Relaxed crystal structures

Na2Nb2(P2O7)3 (P63/m), relaxed in r2SCAN:
{"group": "P6_3/m", "cell": {"a": 9.099, "c": 12.653}, "sites": [["Na", "2a", 0, 0, 0.25], ["Na", "2b", 0, 0, 0], ["Nb", "4f", "1/3", "2/3", 0.0262], ["P", "12i", 0.0221, 0.3598, 0.6346], ["O", "6h", 0.4429, 0.3788, 0.25], ["O", "12i", 0.0417, 0.2094, 0.6265], ["O", "12i", 0.1434, 0.5103, 0.5649], ["O", "12i", 0.1612, 0.6772, 0.1132]]}

NbP3O10 (P1), relaxed in r2SCAN:
{"group": "P1", "cell": {"a": 6.484, "b": 6.492, "c": 10.94, "alpha": 92.81, "beta": 106.2, "gamma": 89.88}, "sites": [["Nb", "1a", 0.0248, 0.0056, 0.055], ["Nb", "1a", 0.4724, 0.4927, 0.9463], ["P", "1a", 0.497, -0.0005, 0.0014], ["P", "1a", -0.0044, 0.5001, 0], ["P", "1a", 0.1535, 0.3735, 0.6181], ["P", "1a", 0.0305, 0.1498, 0.3836], ["P", "1a", 0.8038, 0.0954, 0.5655], ["P", "1a", 0.7671, 0.4678, 0.4357], ["O", "1a", 0.9521, 0.997, 0.894], ["O", "1a", 0.5488, 0.4978, 0.1073], ["O", "1a", 0.3468, 1.0075, 0.0884], ["O", "1a", 0.0378, 0.3173, 0.0871], ["O", "1a", 0.7297, 0.0113, 0.0865], ["O", "1a", 0.0324, 0.7005, 0.0843], ["O", "1a", 0.1475, 0.4934, 0.9143], ["O", "1a", 0.452, 0.1816, 0.9134], ["O", "1a", 0.7635, 0.4892, 0.9131], ["O", "1a", 0.4584, 0.7982, 0.9182], ["O", "1a", 0.3385, 0.461, 0.7122], ["O", "1a", 0.1151, 0.0441, 0.2893], ["O", "1a", 0.6876, 0.9497, 0.6158], ["O", "1a", 0.6247, 0.6309, 0.3853], ["O", "1a", 0.2125, 0.2542, 0.5007], ["O", "1a", 0.6703, 0.2892, 0.5005], ["O", "1a", -0.0193, 0.5357, 0.5482], ["O", "1a", 0.9039, 0.0078, 0.4537], ["O", "1a", 0.0122, 0.2076, 0.6619], ["O", "1a", 0.8709, 0.3354, 0.3395]]}

NbP3O10 (P1), relaxed in r2SCAN:
{"group": "P1", "cell": {"a": 6.482, "b": 6.497, "c": 10.442, "alpha": 89.41, "beta": 103.04, "gamma": 89.91}, "sites": [["Nb", "1a", 0.0248, 0.0056, 0.055], ["Nb", "1a", 0.479, 0.5063, 0.9416], ["P", "1a", 0.5006, 0.008, -0.001], ["P", "1a", -0.0014, 0.5097, -0.0022], ["P", "1a", 0.1697, 0.425, 0.6086], ["P", "1a", 0.0268, 0.1808, 0.3873], ["P", "1a", 0.785, 0.2116, 0.5794], ["P", "1a", 0.8162, 0.5518, 0.4123], ["O", "1a", 0.9717, 0.0053, 0.8889], ["O", "1a", 0.5368, 0.4922, 0.1077], ["O", "1a", 0.3436, 0.9992, 0.0898], ["O", "1a", 0.0411, 0.315, 0.0841], ["O", "1a", 0.7264, 0.0204, 0.0847], ["O", "1a", 0.0206, 0.6978, 0.0882], ["O", "1a", 0.1582, 0.5239, 0.9095], ["O", "1a", 0.4541, 0.1991, 0.9086], ["O", "1a", 0.7748, 0.5019, 0.9084], ["O", "1a", 0.4773, 0.8147, 0.9138], ["O", "1a", 0.3578, 0.4969, 0.6989], ["O", "1a", 0.0962, 0.0409, 0.2989], ["O", "1a", 0.6431, 0.1021, 0.6424], ["O", "1a", 0.7074, 0.7284, 0.3465], ["O", "1a", 0.2158, 0.2731, 0.4981], ["O", "1a", 0.6879, 0.4119, 0.4951], ["O", "1a", 0.0299, 0.6009, 0.5224], ["O", "1a", 0.8767, 0.0838, 0.4728], ["O", "1a", 0.0013, 0.3011, 0.6684], ["O", "1a", 0.9023, 0.3825, 0.3257]]}

NbP3O10 (P-1), relaxed in r2SCAN:
{"group": "P-1", "cell": {"a": 7.503, "b": 7.089, "c": 8.115, "alpha": 78.7, "beta": 86.4, "gamma": 105.69}, "sites": [["Nb", "2i", 0.7397, 0.9993, 0.2769], ["P", "2i", 0.1885, 0.2134, 0.3097], ["P", "2i", 0.1517, 0.8831, 0.1462], ["P", "2i", 0.3522, 0.6123, 0.3459], ["O", "2i", 0.5986, 0.1293, 0.3359], ["O", "2i", 0.9909, 0.2097, 0.2831], ["O", "2i", 0.9482, 0.8546, 0.1688], ["O", "2i", 0.2614, 0.0949, 0.1863], ["O", "2i", 0.5395, 0.7542, 0.2589], ["O", "2i", 0.2137, 0.1293, 0.4879], ["O", "2i", 0.3186, 0.4332, 0.2417], ["O", "2i", 0.2452, 0.8822, 0.9765], ["O", "2i", 0.1965, 0.7195, 0.2838], ["O", "2i", 0.3132, 0.5345, 0.5273]]}

NbP3O10 (P1), relaxed in r2SCAN:
{"group": "P1", "cell": {"a": 5.466, "b": 5.565, "c": 6.917, "alpha": 89.06, "beta": 68.63, "gamma": 84.99}, "sites": [["Nb", "1a", 0.512, 0.997, 0.005], ["P", "1a", 0.1224, 0.5141, 0.1844], ["P", "1a", 0.0247, 0.3138, 0.8475], ["P", "1a", 0.9777, 0.7228, 0.5876], ["O", "1a", 0.6893, 0.9246, 0.1567], ["O", "1a", 0.3041, 0.2935, 0.1823], ["O", "1a", 0.2471, 0.135, 0.8337], ["O", "1a", 0.9331, 0.4547, 0.0686], ["O", "1a", 0.7061, 0.7778, 0.7533], ["O", "1a", 0.2592, 0.7332, 0.0897], ["O", "1a", 0.9238, 0.5675, 0.412], ["O", "1a", 0.7723, 0.2381, 0.8357], ["O", "1a", 0.1271, 0.5156, 0.6817], ["O", "1a", 0.1478, 0.9133, 0.4966]]}

NbP3O10 (P21/c), relaxed in r2SCAN:
{"group": "P2_1/c", "cell": {"a": 6.901, "b": 8.113, "c": 15.601, "beta": 107.22}, "sites": [["Nb", "4e", -0.005, 0.2631, 0.876], ["P", "4e", 0.2295, 0.3619, 0.0897], ["P", "4e", 0.9015, 0.1433, 0.0823], ["P", "4e", 0.6174, 0.2152, 0.1854], ["O", "4e", 0.133, 0.3493, 0.8146], ["O", "4e", 0.2205, 0.3138, 0.9957], ["O", "4e", 0.855, 0.1591, 0.9838], ["O", "4e", 0.1155, 0.2282, 0.1309], ["O", "4e", 0.7441, 0.2805, 0.2764], ["O", "4e", 0.1444, 0.5286, 0.0978], ["O", "4e", 0.4523, 0.3598, 0.1518], ["O", "4e", 0.9109, 0.9729, 0.122], ["O", "4e", 0.75, 0.2505, 0.1173], ["O", "4e", 0.5317, 0.0506, 0.1771]]}

Na3NbO4 (C2/m), relaxed in r2SCAN:
{"group": "C2/m", "cell": {"a": 11.076, "b": 12.958, "c": 5.717, "beta": 109.3}, "sites": [["Nb", "4g", 0, 0.1338, 0], ["Nb", "4i", 0.2612, 0, 0.0299], ["Na", "2c", 0, 0, 0.5], ["Na", "2d", 0, 0.5, 0.5], ["Na", "4h", 0, 0.2591, 0.5], ["Na", "4e", 0.25, 0.25, 0], ["Na", "4g", 0, 0.3761, 0], ["Na", "8j", 0.2456, 0.1266, 0.5203], ["O", "4i", 0.1128, 0, 0.1984], ["O", "4i", 0.3454, 0, 0.7925], ["O", "8j", 0.1202, 0.1119, 0.8091], ["O", "8j", 0.1042, 0.229, 0.2258], ["O", "8j", 0.3545, 0.1082, 0.2317]]}

NbP2O7 (P-1), relaxed in r2SCAN:
{"group": "P-1", "cell": {"a": 7.771, "b": 7.186, "c": 7.852, "alpha": 76.99, "beta": 55.45, "gamma": 61.34}, "sites": [["Nb", "2i", 0.1727, 0.0439, 0.9478], ["P", "2i", 0.9317, 0.2836, 0.6956], ["P", "2i", 0.2465, 0.2602, 0.2373], ["O", "2i", 0.8222, 0.1852, 0.134], ["O", "2i", 0.1305, 0.2355, 0.7165], ["O", "2i", 0.8115, 0.1426, 0.7983], ["O", "2i", 0.2001, 0.2516, 0.0805], ["O", "2i", 0.546, 0.9133, 0.7652], ["O", "2i", 0.2597, 0.4787, 0.224], ["O", "2i", 0.0165, 0.2853, 0.4586]]}

NbP3O10 (P21), relaxed in r2SCAN:
{"group": "P2_1", "cell": {"a": 5.554, "b": 12.724, "c": 5.562, "beta": 96.27}, "sites": [["Nb", "2a", 0.6491, 0.0025, 0.5821], ["P", "2a", 0.3372, 0.0914, 0.0611], ["P", "2a", 0.0898, 0.9194, 0.2675], ["P", "2a", 0.9094, 0.7877, 0.8581], ["O", "2a", 0.8749, 0.0866, 0.6753], ["O", "2a", 0.5108, 0.0916, 0.2894], ["O", "2a", 0.3049, 0.9132, 0.4487], ["O", "2a", 0.1068, 0.0244, 0.1089], ["O", "2a", 0.7352, 0.8792, 0.8021], ["O", "2a", 0.4335, 0.0512, 0.8375], ["O", "2a", 0.2455, 0.2051, -0.0001], ["O", "2a", 0.8377, 0.9218, 0.3448], ["O", "2a", 0.1001, 0.8273, 0.0787], ["O", "2a", 0.029, 0.7384, 0.6684]]}
